Relaxed surfaces of HfTi2N3 (Immm)

Miller indices refer to the conventional cell with roughly a = 3.1 Å, b = 4.3 Å, c = 9.3 Å. A slab's termination, or an adsorbate's site, needn't be the most stable one. Unless it was free, the lattice is the bulk crystal's, which may come from another functional.

A (103) slab (4 Hf, 12 N and 8 Ti atoms), relaxed in RPBE:
24
Lattice="4.3908 0 0 -2.1954 6.5935 0 0 0 21.6535" pbc="T T F"
N 0 0.034 7.516
N 2.195 2.168 7.49
N 0 4.404 7.46
Hf 2.195 4.421 7.582
Ti 2.195 0.036 7.704
Ti 0 2.129 7.701
N 0 2.201 9.71
N 2.195 4.424 9.681
N 0 6.567 9.686
Hf 2.195 2.205 9.771
Ti 0 4.421 9.784
Ti 2.195 6.569 9.777
Ti 0 2.221 11.877
Ti 2.195 4.369 11.87
Hf 0 6.586 11.883
N 2.195 6.589 11.943
N 2.195 2.223 11.968
N 0 4.367 11.973
Ti 2.195 2.16 13.949
Ti 0 0.068 13.953
N 0 2.163 14.137
Hf 0 4.369 14.072
N 2.195 0.028 14.163
N 2.195 4.386 14.193

A (103) slab with H added as an adsorbate (1 H, 8 Hf, 24 N and 16 Ti atoms), relaxed in RPBE with the first 24 atoms held:
49
Lattice="2.1954 6.5935 0 -8.7815 0 0 0 0 21.6535" pbc="T T F"
N -6.586 2.168 6.24
N -2.195 2.168 6.24
N -4.391 4.404 6.21
N 0 4.404 6.21
N -4.391 0.034 6.266
N 0 0.034 6.266
Hf -6.586 4.421 6.332
Hf -2.195 4.421 6.332
Ti -6.586 0.036 6.454
Ti -2.195 0.036 6.454
Ti -4.391 2.129 6.451
Ti 0 2.129 6.451
N -6.586 4.424 8.431
N -2.195 4.424 8.431
N -4.391 6.567 8.436
N 0 6.567 8.436
Hf -6.586 2.205 8.521
N -4.391 2.201 8.46
Hf -2.195 2.205 8.521
N 0 2.201 8.46
Ti -4.391 4.421 8.534
Ti 0 4.421 8.534
Ti -6.586 6.569 8.527
Ti -2.195 6.569 8.527
Ti -4.383 2.23 10.617
Ti -0.007 2.289 10.64
Ti -6.661 4.363 10.634
Ti -2.12 4.37 10.632
Hf 0.003 6.542 10.648
Hf -4.395 6.576 10.627
N -4.392 0 10.705
N 0 0.003 10.707
N -6.588 2.218 10.723
N -2.194 2.213 10.726
N -4.391 4.365 10.72
N 0.001 4.37 10.727
Ti -4.408 0.073 12.705
Ti 0.015 0.069 12.705
Ti -6.572 2.168 12.698
Ti -2.208 2.166 12.698
Hf -4.39 4.369 12.812
N -6.592 0.028 12.908
N -2.188 0.041 12.897
N -4.388 2.17 12.885
N -0.004 2.168 12.857
N -6.589 4.391 12.873
N -2.192 4.388 12.874
Hf 0 4.385 13.15
H 0.001 4.369 15.051

A (103) slab with H added as an adsorbate (1 H, 8 Hf, 24 N and 16 Ti atoms), relaxed in RPBE with the first 24 atoms held:
49
Lattice="2.1954 6.5935 0 -8.7815 0 0 0 0 21.6535" pbc="T T F"
N -6.586 2.168 6.24
N -2.195 2.168 6.24
N -4.391 4.404 6.21
N 0 4.404 6.21
N -4.391 0.034 6.266
N 0 0.034 6.266
Hf -6.586 4.421 6.332
Hf -2.195 4.421 6.332
Ti -6.586 0.036 6.454
Ti -2.195 0.036 6.454
Ti -4.391 2.129 6.451
Ti 0 2.129 6.451
N -6.586 4.424 8.431
N -2.195 4.424 8.431
N -4.391 6.567 8.436
N 0 6.567 8.436
Hf -6.586 2.205 8.521
N -4.391 2.201 8.46
Hf -2.195 2.205 8.521
N 0 2.201 8.46
Ti -4.391 4.421 8.534
Ti 0 4.421 8.534
Ti -6.586 6.569 8.527
Ti -2.195 6.569 8.527
Ti -4.391 2.191 10.633
Ti -0.002 2.22 10.623
Ti -6.577 4.37 10.62
Ti -2.203 4.39 10.622
Hf -4.362 6.585 10.637
Hf -0.028 6.577 10.634
N -6.586 2.222 10.728
N -2.197 2.223 10.728
N -4.39 4.36 10.732
N 0 4.364 10.732
N -6.586 6.589 10.702
N -2.195 6.587 10.694
Ti 0.002 0.057 12.693
Ti -6.61 2.167 12.707
Ti -2.169 2.157 12.699
Hf -4.385 4.369 12.832
Hf -0.005 4.376 12.833
N -6.6 0.034 12.888
N -2.179 0.028 12.888
Ti -4.394 0.1 12.944
N -4.39 2.172 12.871
N -0.001 2.164 12.888
N -2.195 4.347 12.877
N -6.586 4.393 12.937
H -2.197 6.571 14.718

A (103) slab with N added as an adsorbate (8 Hf, 25 N and 16 Ti atoms), relaxed in RPBE with the first 24 atoms held:
49
Lattice="2.1954 6.5935 0 -8.7815 0 0 0 0 21.6535" pbc="T T F"
N -6.586 2.168 6.24
N -2.195 2.168 6.24
N -4.391 4.404 6.21
N 0 4.404 6.21
N -4.391 0.034 6.266
N 0 0.034 6.266
Hf -6.586 4.421 6.332
Hf -2.195 4.421 6.332
Ti -6.586 0.036 6.454
Ti -2.195 0.036 6.454
Ti -4.391 2.129 6.451
Ti 0 2.129 6.451
N -6.586 4.424 8.431
N -2.195 4.424 8.431
N -4.391 6.567 8.436
N 0 6.567 8.436
Hf -6.586 2.205 8.521
N -4.391 2.201 8.46
Hf -2.195 2.205 8.521
N 0 2.201 8.46
Ti -4.391 4.421 8.534
Ti 0 4.421 8.534
Ti -6.586 6.569 8.527
Ti -2.195 6.569 8.527
Ti 0.083 2.246 10.598
Ti -4.465 2.276 10.638
Ti -2.29 4.349 10.629
Hf -0.002 6.574 10.621
N 0.001 0.03 10.706
N -2.185 2.211 10.712
Ti -6.506 4.348 10.654
N -0.02 4.368 10.708
Hf -4.39 6.584 10.699
N -2.196 6.569 10.704
N -6.588 2.218 10.751
N -4.389 4.38 10.792
Ti -4.357 0.016 12.701
Ti -0.036 0.091 12.699
N -4.275 2.074 12.676
Ti -2.199 2.173 12.675
N -6.649 4.54 12.686
Hf -0.021 4.359 12.803
N -2.2 0.027 12.9
N -0.004 2.18 12.892
N -2.233 4.344 12.938
N -4.391 6.584 12.961
Ti -6.454 2.25 13.206
Hf -4.48 4.302 13.159
N -5.632 3.11 14.522

A (103) slab with N added as an adsorbate (8 Hf, 25 N and 16 Ti atoms), relaxed in RPBE with the first 24 atoms held:
49
Lattice="2.1954 6.5935 0 -8.7815 0 0 0 0 21.6535" pbc="T T F"
N -6.586 2.168 6.24
N -2.195 2.168 6.24
N -4.391 4.404 6.21
N 0 4.404 6.21
N -4.391 0.034 6.266
N 0 0.034 6.266
Hf -6.586 4.421 6.332
Hf -2.195 4.421 6.332
Ti -6.586 0.036 6.454
Ti -2.195 0.036 6.454
Ti -4.391 2.129 6.451
Ti 0 2.129 6.451
N -6.586 4.424 8.431
N -2.195 4.424 8.431
N -4.391 6.567 8.436
N 0 6.567 8.436
Hf -6.586 2.205 8.521
N -4.391 2.201 8.46
Hf -2.195 2.205 8.521
N 0 2.201 8.46
Ti -4.391 4.421 8.534
Ti 0 4.421 8.534
Ti -6.586 6.569 8.527
Ti -2.195 6.569 8.527
Ti -4.371 2.232 10.613
Ti -0.033 2.263 10.628
Ti -6.628 4.362 10.634
Ti -2.159 4.363 10.611
Hf -4.395 6.58 10.618
Hf 0.005 6.575 10.644
N -4.391 0.003 10.69
N -6.584 2.216 10.719
N -4.393 4.365 10.704
N 0.002 4.368 10.745
N -6.584 6.583 10.693
N -2.2 2.211 10.756
Ti -4.423 0.047 12.684
Ti -6.489 2.159 12.688
Ti -6.535 6.534 12.692
Ti -2.207 2.174 12.831
Hf -4.384 4.372 12.797
N -2.235 4.483 12.819
N -6.582 0.022 12.902
N -2.19 0.005 12.906
N 0.069 2.064 12.867
N -4.359 2.167 12.907
N -6.597 4.36 12.937
Hf -0.046 4.373 12.928
N -0.621 2.581 14.025

A (103) slab (8 Hf, 24 N and 16 Ti atoms), relaxed in RPBE with the first 24 atoms held:
48
Lattice="2.1954 6.5935 0 -8.7815 0 0 0 0 21.6535" pbc="T T F"
N -6.586 2.168 6.24
N -2.195 2.168 6.24
N -4.391 4.404 6.21
N 0 4.404 6.21
N -4.391 0.034 6.266
N 0 0.034 6.266
Hf -6.586 4.421 6.332
Hf -2.195 4.421 6.332
Ti -6.586 0.036 6.454
Ti -2.195 0.036 6.454
Ti -4.391 2.129 6.451
Ti 0 2.129 6.451
N -6.586 4.424 8.431
N -2.195 4.424 8.431
N -4.391 6.567 8.436
N 0 6.567 8.436
Hf -6.586 2.205 8.521
N -4.391 2.201 8.46
Hf -2.195 2.205 8.521
N 0 2.201 8.46
Ti -4.391 4.421 8.534
Ti 0 4.421 8.534
Ti -6.586 6.569 8.527
Ti -2.195 6.569 8.527
Ti -4.392 2.219 10.616
Ti 0 2.22 10.613
Ti -6.587 4.367 10.612
Ti -2.194 4.367 10.611
Hf -4.391 6.581 10.628
Hf 0 6.58 10.629
N -6.587 2.22 10.721
N -2.196 2.22 10.722
N -4.39 4.363 10.724
N 0 4.363 10.725
N -6.586 6.587 10.7
N -2.195 6.586 10.699
Ti -4.392 0.065 12.699
Ti 0 0.065 12.699
Ti -6.583 2.157 12.695
Ti -2.197 2.156 12.695
Hf -4.39 4.365 12.819
Hf 0 4.365 12.82
N -6.586 0.024 12.91
N -2.193 0.025 12.911
N -4.392 2.159 12.888
N -0.001 2.158 12.884
N -6.585 4.381 12.94
N -2.195 4.382 12.941

A (103) slab (4 Hf, 12 N and 8 Ti atoms), relaxed in r2SCAN:
24
Lattice="4.3465 0 0 -2.1733 6.5255 0 0 0 21.5834" pbc="T T F"
N 0 0.033 7.526
N 2.173 2.148 7.499
N 0 4.357 7.472
Hf 2.173 4.375 7.573
Ti 2.173 0.034 7.697
Ti 0 2.113 7.692
N 0 2.178 9.684
Hf 2.173 2.183 9.749
N 2.173 4.378 9.652
N 0 6.501 9.661
Ti 0 4.374 9.755
Ti 2.173 6.503 9.754
Ti 0 2.194 11.829
Ti 2.173 4.324 11.828
Hf 0 6.514 11.835
N 2.173 2.197 11.922
N 0 4.319 11.931
N 2.173 6.52 11.899
Ti 0 0.059 13.892
Ti 2.173 2.138 13.887
Hf 0 4.323 14.01
N 2.173 0.024 14.084
N 0 2.139 14.058
N 2.173 4.34 14.111

A (103) slab with F added as an adsorbate (1 F, 8 Hf, 24 N and 16 Ti atoms), relaxed in r2SCAN with the first 24 atoms held:
49
Lattice="2.1733 6.5255 0 -8.6931 0 0 0 0 21.5834" pbc="T T F"
N -6.52 2.148 6.249
N -2.173 2.148 6.249
N -4.347 4.357 6.222
N 0 4.357 6.222
N -4.347 0.033 6.276
N 0 0.033 6.276
Hf -6.52 4.375 6.323
Hf -2.173 4.375 6.323
Ti -6.52 0.034 6.447
Ti -2.173 0.034 6.447
Ti -4.347 2.113 6.442
Ti 0 2.113 6.442
N -4.347 2.178 8.434
N 0 2.178 8.434
N -6.52 4.378 8.402
N -2.173 4.378 8.402
N -4.347 6.501 8.411
N 0 6.501 8.411
Hf -6.52 2.183 8.499
Hf -2.173 2.183 8.499
Ti -4.347 4.374 8.505
Ti 0 4.374 8.505
Ti -6.52 6.503 8.504
Ti -2.173 6.503 8.504
Ti -4.34 2.208 10.573
Ti -0.006 2.267 10.588
Ti -6.588 4.318 10.582
Ti -2.105 4.325 10.58
Hf -4.351 6.505 10.577
Hf 0.004 6.469 10.597
N -4.347 0 10.658
N 0 0.006 10.662
N -6.52 2.192 10.676
N -2.173 2.187 10.68
N -4.347 4.32 10.68
N 0.001 4.325 10.707
Ti -4.361 0.068 12.637
Ti 0.013 0.067 12.639
Ti -6.502 2.144 12.629
Ti -2.19 2.144 12.63
N -6.527 0.025 12.829
N -2.165 0.04 12.815
N -4.343 2.15 12.809
N -0.004 2.143 12.771
N -6.523 4.347 12.788
Hf -4.346 4.325 12.753
N -2.17 4.345 12.788
Hf 0 4.337 13.112
F 0 4.323 15.039

A (103) slab with F added as an adsorbate (1 F, 8 Hf, 24 N and 16 Ti atoms), relaxed in r2SCAN with the first 24 atoms held:
49
Lattice="2.1733 6.5255 0 -8.6931 0 0 0 0 21.5834" pbc="T T F"
N -6.52 2.148 6.249
N -2.173 2.148 6.249
N -4.347 4.357 6.222
N 0 4.357 6.222
N -4.347 0.033 6.276
N 0 0.033 6.276
Hf -6.52 4.375 6.323
Hf -2.173 4.375 6.323
Ti -6.52 0.034 6.447
Ti -2.173 0.034 6.447
Ti -4.347 2.113 6.442
Ti 0 2.113 6.442
N -4.347 2.178 8.434
N 0 2.178 8.434
N -6.52 4.378 8.402
N -2.173 4.378 8.402
N -4.347 6.501 8.411
N 0 6.501 8.411
Hf -6.52 2.183 8.499
Hf -2.173 2.183 8.499
Ti -4.347 4.374 8.505
Ti 0 4.374 8.505
Ti -6.52 6.503 8.504
Ti -2.173 6.503 8.504
Ti -4.347 2.192 10.576
Ti -0.001 2.181 10.577
Ti -6.523 4.334 10.56
Ti -2.17 4.327 10.574
Hf -4.375 6.504 10.579
Hf 0.028 6.51 10.581
N -6.523 2.194 10.683
N -2.171 2.195 10.682
N -4.348 4.314 10.686
N 0.001 4.314 10.687
N -6.519 6.518 10.703
N -2.173 6.519 10.66
Ti -4.349 0.053 12.628
Ti -6.52 2.129 12.631
Ti -2.173 2.138 12.637
N -6.494 0.021 12.804
N -2.201 0.029 12.802
N -4.346 2.137 12.802
N -0.001 2.157 12.768
N -6.519 4.298 12.801
Hf -4.355 4.321 12.766
Hf 0.009 4.328 12.765
Ti 0.003 0.094 12.934
N -2.174 4.343 12.853
F 0.001 0.002 14.755

A (103) slab (8 Hf, 24 N and 16 Ti atoms), relaxed in r2SCAN with the first 24 atoms held:
48
Lattice="2.1733 6.5255 0 -8.6931 0 0 0 0 21.5834" pbc="T T F"
N -6.52 2.148 6.249
N -2.173 2.148 6.249
N -4.347 4.357 6.222
N 0 4.357 6.222
N -4.347 0.033 6.276
N 0 0.033 6.276
Hf -6.52 4.375 6.323
Hf -2.173 4.375 6.323
Ti -6.52 0.034 6.447
Ti -2.173 0.034 6.447
Ti -4.347 2.113 6.442
Ti 0 2.113 6.442
N -4.347 2.178 8.434
N 0 2.178 8.434
N -6.52 4.378 8.402
N -2.173 4.378 8.402
N -4.347 6.501 8.411
N 0 6.501 8.411
Hf -6.52 2.183 8.499
Hf -2.173 2.183 8.499
Ti -4.347 4.374 8.505
Ti 0 4.374 8.505
Ti -6.52 6.503 8.504
Ti -2.173 6.503 8.504
Ti -4.347 2.193 10.569
Ti 0 2.195 10.567
Ti -6.521 4.322 10.571
Ti -2.171 4.319 10.57
Hf -4.347 6.511 10.579
Hf 0.001 6.511 10.58
N -6.519 2.195 10.678
N -2.174 2.194 10.677
N -4.346 4.317 10.683
N 0.001 4.317 10.685
N -6.519 6.519 10.656
N -2.173 6.517 10.654
Ti -4.348 0.056 12.637
Ti 0.003 0.058 12.639
Ti -6.512 2.135 12.633
Ti -2.177 2.134 12.633
N -6.521 0.02 12.833
N -2.17 0.021 12.832
N -4.344 2.137 12.81
N 0 2.135 12.804
Hf -4.346 4.32 12.758
Hf 0.001 4.319 12.759
N -6.519 4.337 12.859
N -2.171 4.337 12.858
